Relaxed structures from a DFT study of these cases:
- tricarbonyl(trimethylenemethane)ruthenium adsorbed on a full inhibitor layer of 3-hexyne (bound by hexyne + H* → C6H11*; 2.8 per nm²) on Cu2O(100) with 5.6 bridging OH per nm² (a model of copper's native oxide)
- the reaction Ru(tmm)(CO)3 → Ru(tmm)(CO)2* + CO (Ru(tmm)(CO)3 = tricarbonyl(trimethylenemethane)ruthenium) at a full inhibitor layer of 3-hexyne (bound by hexyne + H* → C6H11*; 2.8 per nm²) on Cu2O(100) with 5.6 bridging OH per nm² (a model of copper's native oxide)
- the reaction O-H* + Ru(tmm)(CO)3 → O-Ru(CO)3(tmm·H)* (Ru(tmm)(CO)3 = tricarbonyl(trimethylenemethane)ruthenium) at a full inhibitor layer of 3-hexyne (bound by hexyne + H* → C6H11*; 2.8 per nm²) on Cu2O(100) with 5.6 bridging OH per nm² (a model of copper's native oxide)
- tricarbonyl(trimethylenemethane)ruthenium adsorbed on a full inhibitor layer of 3-hexyne (bound by hexyne + H* → C6H11*; 2.8 per nm²), less one molecule per cell, on Cu2O(100) with 5.6 bridging OH per nm² (a model of copper's native oxide)
- the reaction O-H* + Ru(tmm)(CO)3 → O-Ru(CO)3(tmm·H)* (Ru(tmm)(CO)3 = tricarbonyl(trimethylenemethane)ruthenium) at a full inhibitor layer of 3-hexyne (bound by hexyne + H* → C6H11*; 2.8 per nm²), less one molecule per cell, on Cu2O(100) with 5.6 bridging OH per nm² (a model of copper's native oxide)
- the reaction Ru(tmm)(CO)3 → Ru(tmm)(CO)2* + CO (Ru(tmm)(CO)3 = tricarbonyl(trimethylenemethane)ruthenium) at a full inhibitor layer of 3-hexyne (bound by hexyne + H* → C6H11*; 2.8 per nm²), less one molecule per cell, on Cu2O(100) with 5.6 bridging OH per nm² (a model of copper's native oxide)

They can include metastable forms and reference structures, such as a clean host or a free molecule. Learned potentials proposed many of the starting structures, and made any amorphous part.

A slab (C24Cu64H56O40), relaxed in r2SCAN+rVV10 with the first 56 atoms held:
184
Lattice="11.9648 0 0 0 11.9648 0 0 0 27.5" pbc="T T F"
H 2.984 0.804 6.008
H 8.967 0.816 6.012
H 5.975 3.802 6.002
H 11.955 3.81 6.005
H 2.991 6.791 6.003
H 8.97 6.787 6
H 5.982 9.79 6.003
H 11.963 9.783 6.015
O 5.976 2.989 6.521
O 11.957 2.994 6.521
O 2.989 5.976 6.522
O 8.971 5.975 6.521
O 5.98 8.975 6.521
O 11.962 8.967 6.53
O 2.984 11.954 6.526
O 8.966 11.963 6.525
Cu 1.565 0.014 7.71
Cu 4.402 0.014 7.711
Cu 7.549 0.019 7.711
Cu 10.384 0.017 7.71
Cu 1.411 3.013 7.706
Cu 4.558 3.011 7.706
Cu 7.394 3.013 7.707
Cu 10.54 3.014 7.707
Cu 1.57 6.001 7.706
Cu 4.406 5.999 7.708
Cu 7.552 5.999 7.706
Cu 10.388 6.001 7.708
Cu 1.416 8.988 7.714
Cu 4.563 8.997 7.706
Cu 7.397 8.995 7.708
Cu 10.542 8.988 7.713
O 5.975 0.001 8.656
O 2.984 2.989 8.651
O 8.967 2.991 8.653
O 5.98 5.982 8.652
O 11.962 5.983 8.652
O 2.992 8.972 8.655
O 8.968 8.971 8.656
O 11.957 11.963 8.655
Cu 2.983 1.487 9.713
Cu 5.978 1.505 9.71
Cu 8.969 1.488 9.714
Cu 11.959 1.503 9.708
Cu 2.985 4.491 9.708
Cu 5.98 4.481 9.716
Cu 8.97 4.493 9.71
Cu 11.96 4.482 9.714
Cu 2.989 7.469 9.715
Cu 5.978 7.486 9.708
Cu 8.969 7.469 9.718
Cu 11.961 7.485 9.71
Cu 2.986 10.476 9.71
Cu 5.977 10.463 9.717
Cu 8.969 10.476 9.71
Cu 11.958 10.46 9.715
O 0.108 2.989 10.776
O 5.875 2.991 10.778
O 2.964 5.983 10.784
O 8.98 5.98 10.794
O 0.027 8.967 10.806
O 5.994 8.971 10.805
O 2.968 11.96 10.786
O 8.944 11.96 10.786
Cu 7.42 2.988 11.761
Cu 10.528 2.955 11.76
Cu 10.45 11.918 11.839
Cu 7.437 11.955 11.843
Cu 4.413 0.024 11.921
Cu 1.553 3.017 11.918
Cu 4.429 3.015 11.912
Cu 1.504 6 11.895
Cu 7.477 6.009 11.86
Cu 10.473 5.998 11.87
Cu 4.436 6.052 11.877
Cu 10.522 8.941 11.919
Cu 4.507 9.048 11.9
Cu 7.513 8.963 11.868
Cu 1.508 9.051 11.904
Cu 1.507 11.937 11.896
O 8.973 2.959 12.724
O 0.001 6 12.945
O 5.956 6.069 12.899
O 11.946 11.862 12.908
O 5.949 11.96 12.928
O 2.997 3.038 13.04
O 9.009 8.946 12.971
O 3.007 9.223 12.961
Cu 2.928 1.18 13.588
Cu 8.92 1.429 13.742
Cu 9.05 4.545 13.655
Cu 11.747 1.509 13.781
Cu 6.118 1.589 13.829
Cu 11.842 4.397 13.842
Cu 6.037 4.472 13.798
Cu 8.963 10.574 13.845
Cu 3.035 4.667 13.86
Cu 0.122 7.555 13.911
Cu 2.967 7.613 13.851
Cu 6.143 7.595 13.894
Cu 11.907 10.34 13.927
Cu 6.166 10.401 13.876
Cu 8.946 7.386 13.954
Cu 3.256 10.65 14.169
O 8.825 0.07 14.997
O 11.626 2.946 14.953
O 6.13 3.04 14.96
O 9.02 5.852 14.988
O 2.998 6.14 14.991
O 0.202 8.958 15.13
O 6.363 9.001 15.073
H 4.28 0.557 15.376
O 1.883 1.256 15.384
H 7.277 9.002 15.39
H 0.447 2.784 15.499
H 6.958 3.155 15.454
H 9.601 0.145 15.567
C 3.636 11.716 15.777
H 9.28 3.559 15.856
H 4.417 4.215 16.014
H 11.771 6.035 16.026
C 2.358 0.336 16.105
H 10.154 10.261 16.056
C 8.518 5.446 16.195
C 3.656 6.182 16.193
H 3.689 8.255 16.188
C 11.609 8.817 16.373
H 5.082 10.232 16.396
H 1.904 4.107 16.471
C 8.663 4.15 16.539
H 11.604 0.606 16.6
H 6.894 6.769 16.58
H 8.496 7.463 16.674
C 3.926 4.831 16.778
C 3.959 7.362 16.754
C 10.574 9.565 16.779
C 4.379 10.93 16.852
C 7.906 6.581 16.965
H 1.387 7.765 16.957
C 11.692 6.388 17.061
H 1.336 10.764 17.132
H 5.906 0.447 17.243
C 0.326 7.786 17.221
C 2.662 4.117 17.259
H 10.636 6.377 17.326
C 1.551 11.829 17.287
H 7.729 2.466 17.423
H 3.673 10.311 17.41
C 0.264 0.642 17.497
H 2.882 3.081 17.527
H 7.875 9.676 17.513
H 4.639 4.92 17.601
H 0.468 1.694 17.707
H 0.246 5.667 17.694
C 8.199 3.403 17.752
H 8.632 11.232 17.823
C 5.148 11.852 17.798
H 5.299 8.389 18.039
H 10.126 2.494 18.139
H 2.236 4.62 18.13
C 4.554 7.587 18.106
C 9.955 9.537 18.147
C 8.579 10.196 18.169
H 2.184 11.869 18.18
H 11.659 0.23 18.331
H 4.488 0.616 18.278
H 7.424 3.943 18.293
H 0.26 8.09 18.27
H 5.092 6.698 18.442
C 7.891 6.492 18.488
H 9.875 8.508 18.511
H 5.655 11.285 18.583
C 9.355 3.04 18.688
H 7.138 5.801 18.863
H 8.861 6.171 18.874
H 7.664 7.472 18.909
H 2.94 8.84 18.873
H 10.602 10.053 18.87
H 9.821 3.939 19.098
C 3.513 7.958 19.168
H 8.156 10.199 19.176
H 2.8 7.141 19.305
H 9.018 2.414 19.517
H 3.986 8.167 20.131

A slab (C24Cu64H56O40), relaxed in r2SCAN+rVV10 with the first 56 atoms held:
184
Lattice="11.9648 0 0 0 11.9648 0 0 0 27.5" pbc="T T F"
H 2.984 0.804 6.008
H 8.967 0.816 6.012
H 5.975 3.802 6.002
H 11.955 3.81 6.005
H 2.991 6.791 6.003
H 8.97 6.787 6
H 5.982 9.79 6.003
H 11.963 9.783 6.015
O 5.976 2.989 6.521
O 11.957 2.994 6.521
O 2.989 5.976 6.522
O 8.971 5.975 6.521
O 5.98 8.975 6.521
O 11.962 8.967 6.53
O 2.984 11.954 6.526
O 8.966 11.963 6.525
Cu 1.565 0.014 7.71
Cu 4.402 0.014 7.711
Cu 7.549 0.019 7.711
Cu 10.384 0.017 7.71
Cu 1.411 3.013 7.706
Cu 4.558 3.011 7.706
Cu 7.394 3.013 7.707
Cu 10.54 3.014 7.707
Cu 1.57 6.001 7.706
Cu 4.406 5.999 7.708
Cu 7.552 5.999 7.706
Cu 10.388 6.001 7.708
Cu 1.416 8.988 7.714
Cu 4.563 8.997 7.706
Cu 7.397 8.995 7.708
Cu 10.542 8.988 7.713
O 5.975 0.001 8.656
O 2.984 2.989 8.651
O 8.967 2.991 8.653
O 5.98 5.982 8.652
O 11.962 5.983 8.652
O 2.992 8.972 8.655
O 8.968 8.971 8.656
O 11.957 11.963 8.655
Cu 2.983 1.487 9.713
Cu 5.978 1.505 9.71
Cu 8.969 1.488 9.714
Cu 11.959 1.503 9.708
Cu 2.985 4.491 9.708
Cu 5.98 4.481 9.716
Cu 8.97 4.493 9.71
Cu 11.96 4.482 9.714
Cu 2.989 7.469 9.715
Cu 5.978 7.486 9.708
Cu 8.969 7.469 9.718
Cu 11.961 7.485 9.71
Cu 2.986 10.476 9.71
Cu 5.977 10.463 9.717
Cu 8.969 10.476 9.71
Cu 11.958 10.46 9.715
O 0.084 2.99 10.77
O 5.915 2.993 10.773
O 2.953 5.982 10.784
O 8.994 5.98 10.797
O 0.036 8.964 10.808
O 5.958 8.969 10.806
O 2.978 11.963 10.808
O 8.943 11.958 10.778
Cu 10.524 2.932 11.774
Cu 7.449 2.97 11.769
Cu 7.478 5.981 11.845
Cu 7.443 11.942 11.835
Cu 10.443 11.894 11.829
Cu 4.477 2.943 11.903
Cu 1.553 2.99 11.866
Cu 1.499 5.926 11.9
Cu 10.481 5.933 11.883
Cu 4.432 6.018 11.862
Cu 7.482 8.935 11.859
Cu 10.51 8.901 11.895
Cu 4.478 9.038 11.92
Cu 1.497 9.057 11.936
Cu 1.476 11.945 11.865
Cu 4.481 11.954 11.862
O 8.987 2.91 12.755
O 5.971 0.018 12.929
O 5.951 6.014 12.879
O 8.989 8.88 12.941
O 11.928 11.857 12.9
O 3.009 2.965 12.987
O 0.01 5.85 12.963
O 2.988 9.162 13.014
Cu 8.999 4.513 13.656
Cu 8.911 1.373 13.762
Cu 11.678 1.471 13.83
Cu 6.21 1.621 13.814
Cu 6.053 4.437 13.809
Cu 3.04 4.585 13.843
Cu 6.147 10.371 13.831
Cu 8.925 10.513 13.815
Cu 11.781 4.283 13.908
Cu 0.012 7.428 13.891
Cu 2.971 7.538 13.87
Cu 6.106 7.54 13.882
Cu 11.781 10.315 13.884
Cu 2.352 1.596 14.007
Cu 8.886 7.348 13.961
Cu 3.591 10.459 14.231
H 4.295 0.726 15.031
O 6.173 3.033 15.001
O 8.904 5.81 14.99
O 2.989 6.048 14.981
O 11.944 8.875 15.041
O 6.27 8.96 15.048
O 8.78 11.961 14.992
O 11.503 2.858 15.058
O 1.794 0.43 15.329
H 7.151 8.952 15.446
H 6.998 3.18 15.496
H 9.541 0.05 15.586
C 4.078 11.787 15.622
H 0.249 2.768 15.706
H 9.33 3.541 15.809
C 2.701 11.681 15.929
H 9.921 10.097 15.988
H 4.369 4.106 16.058
H 6.136 11.477 16.103
H 1.788 4.059 16.233
C 8.48 5.37 16.216
H 11.382 5.964 16.222
C 3.58 6.058 16.218
H 3.687 8.132 16.246
C 11.456 8.752 16.317
C 8.722 4.083 16.537
H 1.589 9.994 16.542
H 6.823 6.644 16.574
C 5.172 11.484 16.626
H 1.249 7.641 16.743
C 10.41 9.476 16.737
C 3.785 4.686 16.784
C 3.889 7.22 16.812
H 8.403 7.365 16.768
C 7.82 6.462 17.002
H 5.063 10.481 17.047
C 2.173 10.786 17.018
C 2.475 3.95 17.079
H 2.654 2.884 17.24
C 11.512 6.397 17.219
C 0.242 7.757 17.152
H 5.336 1.574 17.288
H 0.435 0.025 17.458
H 7.989 2.328 17.473
H 3.005 10.309 17.537
C 5.22 0.579 17.727
H 4.392 4.741 17.69
H 10.521 6.489 17.664
H 8.544 11.228 17.739
C 8.439 3.284 17.774
H 0.126 5.692 17.817
H 10.454 2.494 17.897
H 1.981 4.359 17.962
C 1.273 11.543 17.993
C 9.845 9.535 18.122
C 4.42 7.4 18.198
H 0.354 8.153 18.167
H 5.159 8.21 18.192
H 9.021 8.82 18.241
H 4.298 0.578 18.316
H 6.058 0.409 18.409
H 7.711 3.762 18.425
H 10.116 11.674 18.41
H 1.818 0.375 18.505
C 7.727 6.305 18.514
H 4.955 6.506 18.523
C 9.316 10.931 18.454
C 9.724 2.98 18.55
H 0.873 10.863 18.747
H 6.98 5.568 18.807
H 10.179 3.9 18.922
H 8.684 6.005 18.945
H 10.6 9.236 18.856
H 7.433 7.252 18.967
H 2.773 8.614 18.951
C 3.332 7.72 19.229
H 2.618 6.896 19.295
H 9.533 2.32 19.399
H 8.878 10.966 19.454
H 3.763 7.884 20.22

A slab (C31Cu64H62O43Ru), relaxed in r2SCAN+rVV10 with the first 56 atoms held:
201
Lattice="11.9648 0 0 0 11.9648 0 0 0 30" pbc="T T F"
H 2.984 0.804 6.008
H 8.967 0.816 6.012
H 5.975 3.802 6.002
H 11.955 3.81 6.005
H 2.991 6.791 6.003
H 8.97 6.787 6
H 5.982 9.79 6.003
H 11.963 9.783 6.015
O 5.976 2.989 6.521
O 11.957 2.994 6.521
O 2.989 5.976 6.522
O 8.971 5.975 6.521
O 5.98 8.975 6.521
O 11.962 8.967 6.53
O 2.984 11.954 6.526
O 8.966 11.963 6.525
Cu 1.565 0.014 7.71
Cu 4.402 0.014 7.711
Cu 7.549 0.019 7.712
Cu 10.384 0.017 7.71
Cu 1.411 3.013 7.706
Cu 4.558 3.011 7.706
Cu 7.394 3.013 7.707
Cu 10.54 3.014 7.707
Cu 1.57 6.001 7.707
Cu 4.406 5.999 7.709
Cu 7.552 5.999 7.706
Cu 10.388 6.001 7.708
Cu 1.416 8.988 7.714
Cu 4.563 8.997 7.707
Cu 7.397 8.995 7.708
Cu 10.542 8.988 7.713
O 5.975 0.001 8.656
O 2.984 2.989 8.651
O 8.967 2.991 8.653
O 5.98 5.982 8.652
O 11.962 5.983 8.652
O 2.992 8.972 8.655
O 8.968 8.971 8.656
O 11.957 11.963 8.655
Cu 2.983 1.487 9.713
Cu 5.978 1.505 9.71
Cu 8.969 1.488 9.714
Cu 11.959 1.503 9.708
Cu 2.985 4.491 9.708
Cu 5.98 4.481 9.716
Cu 8.97 4.493 9.71
Cu 11.96 4.482 9.714
Cu 2.989 7.469 9.715
Cu 5.978 7.486 9.708
Cu 8.969 7.469 9.718
Cu 11.961 7.485 9.71
Cu 2.986 10.476 9.71
Cu 5.977 10.463 9.717
Cu 8.969 10.476 9.71
Cu 11.958 10.46 9.715
O 8.863 -0.001 10.794
O 0.083 2.991 10.771
O 6.047 2.991 10.8
O 3.063 5.982 10.79
O 8.979 5.97 10.804
O 0.043 8.97 10.793
O 5.721 8.976 10.753
O 3.037 11.959 10.798
Cu 7.266 8.864 11.707
Cu 10.41 8.876 11.708
Cu 1.605 2.922 11.809
Cu 4.539 2.941 11.846
Cu 10.529 2.979 11.797
Cu 10.507 6.005 11.849
Cu 10.408 11.892 11.793
Cu 7.37 0.111 11.884
Cu 7.552 2.988 11.873
Cu 4.555 5.845 11.869
Cu 7.495 5.853 11.9
Cu 1.583 6.103 11.873
Cu 4.315 9.132 11.922
Cu 1.546 11.87 11.865
Cu 4.424 0.135 12.005
Cu 1.455 9.054 11.972
O 8.824 8.72 12.631
O 11.941 11.727 12.81
O 3.064 2.814 12.913
O 9.081 2.965 12.909
O 0.064 6.183 12.898
O 6.013 5.735 12.999
O 5.934 0.258 13.054
O 2.898 9.251 13.092
Cu 0.015 1.416 13.598
Cu 8.73 10.291 13.569
Cu 0.091 4.524 13.681
Cu 3.114 4.469 13.682
Cu 2.781 1.079 13.751
Cu 8.825 7.291 13.805
Cu 6.038 7.396 13.8
Cu 3.218 7.571 13.769
Cu 11.439 10.258 13.79
Cu 5.993 10.528 13.781
Cu 9.037 1.341 13.859
Cu 9.187 4.535 13.878
Cu 11.456 7.663 13.864
Cu 6.375 1.673 14.144
Cu 6.342 4.295 14.108
Cu 3.13 10.56 14.417
O 0.038 2.954 14.626
O 3.319 5.989 14.727
O 8.673 11.696 14.739
O 5.993 8.971 14.77
O 10.75 9.004 15.005
O 9.006 5.936 15.066
H 0.778 2.797 15.235
H 1.124 7.25 15.214
O 6.787 2.995 15.428
H 7.758 3.042 15.484
H 6.66 9.016 15.466
H 9.255 11.523 15.491
O 2.027 1.274 15.604
C 9.778 1.981 15.724
H 4.239 0.093 15.888
H 4.013 3.817 15.946
H 1.513 4.6 16.028
C 3.793 5.92 16.006
H 4.275 7.929 16.054
H 1.238 9.45 16.11
C 3.397 11.41 16.17
C 2.225 0.26 16.34
C 0.853 7.348 16.274
H 8.303 7.953 16.319
C 11.114 9.2 16.319
O 10.388 1.309 16.422
C 9.118 6.056 16.428
H 10.692 4.736 16.451
H 0.012 6.686 16.479
C 3.6 4.581 16.624
H 7.116 6.703 16.599
C 4.261 7.008 16.629
C 0.542 8.789 16.649
H 0.28 11.593 16.722
H 1.724 7 16.824
H 4.673 9.849 16.824
H 9.23 9.931 16.826
C 2.122 4.286 16.881
C 8.108 7.053 16.923
O 6.921 11.023 16.994
C 6.786 0.204 17.085
H 1.972 3.225 17.051
C 10.051 5.348 17.088
H 3.011 9.564 17.224
C 10.234 9.718 17.188
C 3.775 10.344 17.197
C 1.144 11.888 17.33
Ru 6.501 2.006 17.543
H 4.17 4.515 17.549
H 0.504 1.967 17.703
H 8.966 3.383 17.703
H 0.715 8.94 17.716
C 4.65 1.935 17.767
H 1.761 4.829 17.754
H 1.435 11.017 17.911
H 6.981 4.732 18.075
C 4.668 7.092 18.071
O 3.593 1.938 18.231
H 5.263 7.998 18.206
C 0.711 1.055 18.26
C 8.53 2.588 18.294
H 5.327 6.263 18.338
C 8.08 7.452 18.39
H 7.454 8.338 18.508
H 9.186 1.775 18.568
C 10.32 5.274 18.569
C 10.499 10.014 18.64
C 4.044 10.809 18.633
C 6.57 3.936 18.687
H 0.411 5.993 18.708
H 4.901 11.477 18.691
H 9.278 11.794 18.652
H 11.754 0.773 18.771
H 10.645 4.254 18.8
H 11.172 7.262 18.81
H 9.073 7.702 18.755
H 2.805 7.933 18.839
H 11.466 10.507 18.759
H 1.47 1.272 19.007
H 2.94 6.187 19.038
H 7.664 6.671 19.027
C 7.439 2.909 19.146
H 9.4 5.415 19.134
C 11.388 6.234 19.099
C 3.502 7.122 19.066
H 3.193 11.337 19.067
H 10.574 9.093 19.23
C 9.413 10.891 19.249
H 5.677 4.161 19.258
H 4.256 9.943 19.266
H 8.453 10.374 19.268
C 6.76 1.749 19.668
H 7.354 0.885 19.942
H 3.863 7.265 20.087
H 5.855 1.892 20.248
H 11.44 6.183 20.189
H 9.665 11.185 20.269

A slab (C30Cu64H62O42Ru), relaxed in r2SCAN+rVV10 with the first 56 atoms held:
199
Lattice="11.9648 0 0 0 11.9648 0 0 0 30" pbc="T T F"
H 2.984 0.804 6.008
H 8.967 0.816 6.012
H 5.975 3.802 6.002
H 11.955 3.81 6.005
H 2.991 6.791 6.003
H 8.97 6.787 6
H 5.982 9.79 6.003
H 11.963 9.783 6.015
O 5.976 2.989 6.521
O 11.957 2.994 6.521
O 2.989 5.976 6.522
O 8.971 5.975 6.521
O 5.98 8.975 6.521
O 11.962 8.967 6.53
O 2.984 11.954 6.526
O 8.966 11.963 6.525
Cu 1.565 0.014 7.71
Cu 4.402 0.014 7.711
Cu 7.549 0.019 7.712
Cu 10.384 0.017 7.71
Cu 1.411 3.013 7.706
Cu 4.558 3.011 7.706
Cu 7.394 3.013 7.707
Cu 10.54 3.014 7.707
Cu 1.57 6.001 7.707
Cu 4.406 5.999 7.709
Cu 7.552 5.999 7.706
Cu 10.388 6.001 7.708
Cu 1.416 8.988 7.714
Cu 4.563 8.997 7.707
Cu 7.397 8.995 7.708
Cu 10.542 8.988 7.713
O 5.975 0.001 8.656
O 2.984 2.989 8.651
O 8.967 2.991 8.653
O 5.98 5.982 8.652
O 11.962 5.983 8.652
O 2.992 8.972 8.655
O 8.968 8.971 8.656
O 11.957 11.963 8.655
Cu 2.983 1.487 9.713
Cu 5.978 1.505 9.71
Cu 8.969 1.488 9.714
Cu 11.959 1.503 9.708
Cu 2.985 4.491 9.708
Cu 5.98 4.481 9.716
Cu 8.97 4.493 9.71
Cu 11.96 4.482 9.714
Cu 2.989 7.469 9.715
Cu 5.978 7.486 9.708
Cu 8.969 7.469 9.718
Cu 11.961 7.485 9.71
Cu 2.986 10.476 9.71
Cu 5.977 10.463 9.717
Cu 8.969 10.476 9.71
Cu 11.958 10.46 9.715
O 8.962 0 10.792
O 0.047 2.99 10.779
O 6.007 2.99 10.793
O 2.993 5.982 10.788
O 9.029 5.976 10.8
O 0.013 8.967 10.801
O 5.786 8.972 10.768
O 3.013 11.959 10.787
Cu 1.544 2.945 11.848
Cu 10.513 2.986 11.838
Cu 4.517 5.931 11.817
Cu 7.322 8.97 11.757
Cu 10.405 8.951 11.772
Cu 10.491 11.912 11.825
Cu 4.437 0.072 11.943
Cu 7.458 0.051 11.861
Cu 4.519 2.944 11.875
Cu 7.509 2.995 11.86
Cu 7.524 5.929 11.855
Cu 1.539 6.049 11.905
Cu 10.531 6.007 11.876
Cu 4.343 9.079 11.909
Cu 1.562 11.895 11.899
Cu 1.429 9.032 11.983
O 8.844 8.957 12.759
O 3.022 2.838 12.917
O 9.024 2.996 12.913
O 6.008 5.85 12.891
O 0.034 11.79 12.895
O 5.966 0.139 12.951
O 0.053 6.098 12.975
O 2.909 9.193 13.065
Cu 2.939 1.065 13.715
Cu 11.865 1.446 13.75
Cu 3.22 4.464 13.712
Cu 8.875 10.519 13.744
Cu 9.093 1.402 13.828
Cu 11.937 4.447 13.789
Cu 8.845 7.42 13.791
Cu 3.257 7.546 13.806
Cu 6.061 7.459 13.781
Cu 11.549 10.273 13.83
Cu 6.03 10.476 13.79
Cu 6.107 4.297 13.893
Cu 9.143 4.539 13.895
Cu 11.495 7.643 13.871
Cu 6.252 1.612 13.997
Cu 3.15 10.518 14.377
O 11.831 2.937 14.846
O 3.417 5.97 14.771
O 6.016 8.971 14.838
O 9.022 6.006 14.994
O 10.86 9.005 15.027
O 8.984 11.916 14.955
O 6.574 2.997 15.209
H 7.54 3.111 15.227
H 1.127 7.083 15.262
H 0.677 2.798 15.364
O 2.072 1.241 15.502
H 6.707 9.018 15.509
H 9.762 11.814 15.52
H 4.268 0.055 15.854
H 4.146 3.788 15.958
H 1.63 4.511 16.03
C 3.879 5.884 16.054
H 4.337 7.896 16.139
H 1.347 9.299 16.105
C 3.42 11.379 16.131
C 2.247 0.233 16.255
C 0.882 7.217 16.324
H 8.379 8.029 16.288
C 11.226 9.151 16.345
H 10.623 4.709 16.387
C 9.109 6.096 16.367
H 7.132 6.822 16.525
C 3.709 4.529 16.646
H 0.018 6.596 16.558
H 0.363 11.385 16.618
C 4.328 6.966 16.699
C 0.634 8.678 16.67
H 9.126 3.024 16.761
H 4.667 9.804 16.8
C 6.749 0.06 16.88
C 2.237 4.192 16.883
H 1.747 6.852 16.872
C 8.135 7.122 16.865
H 9.389 9.991 16.867
O 6.953 10.885 16.894
H 2.106 3.125 17.026
C 9.992 5.329 17.026
H 0.077 1.816 17.201
H 3.004 9.558 17.216
C 10.372 9.696 17.225
C 3.782 10.321 17.174
C 1.14 11.88 17.218
Ru 6.546 1.887 17.255
C 8.729 2.293 17.46
H 7.316 4.589 17.545
H 9.335 1.407 17.598
H 4.273 4.458 17.575
H 0.83 8.846 17.73
C 4.749 1.877 17.791
H 1.855 4.707 17.764
C 0.513 1.117 17.916
H 1.478 11.143 17.943
C 4.719 7.025 18.146
O 3.737 1.891 18.345
C 7.026 3.831 18.265
C 8.107 7.482 18.342
H 5.334 7.915 18.3
H 5.355 6.175 18.41
H 1.244 1.65 18.523
C 7.908 2.746 18.537
C 10.195 5.16 18.505
H 7.522 8.393 18.479
H 11.676 0.779 18.575
C 4.076 10.788 18.604
H 10.389 4.098 18.689
H 0.345 5.653 18.698
H 9.107 7.67 18.724
C 10.653 9.902 18.691
H 4.962 11.418 18.654
H 11.646 10.338 18.837
H 7.646 6.701 18.946
H 11.242 7.028 18.904
H 2.866 7.905 18.884
H 9.613 11.783 18.886
H 6.323 4.127 19.035
H 3.252 11.354 19.041
H 9.28 5.382 19.05
C 11.35 5.962 19.109
H 2.949 6.153 19.064
C 3.535 7.073 19.117
H 10.68 8.945 19.224
H 4.255 9.917 19.24
H 8.613 10.382 19.246
C 7.264 1.681 19.272
C 9.617 10.797 19.352
H 7.813 0.769 19.467
H 6.538 1.952 20.03
H 3.876 7.194 20.148
H 11.388 5.821 20.192
H 9.823 10.93 20.416
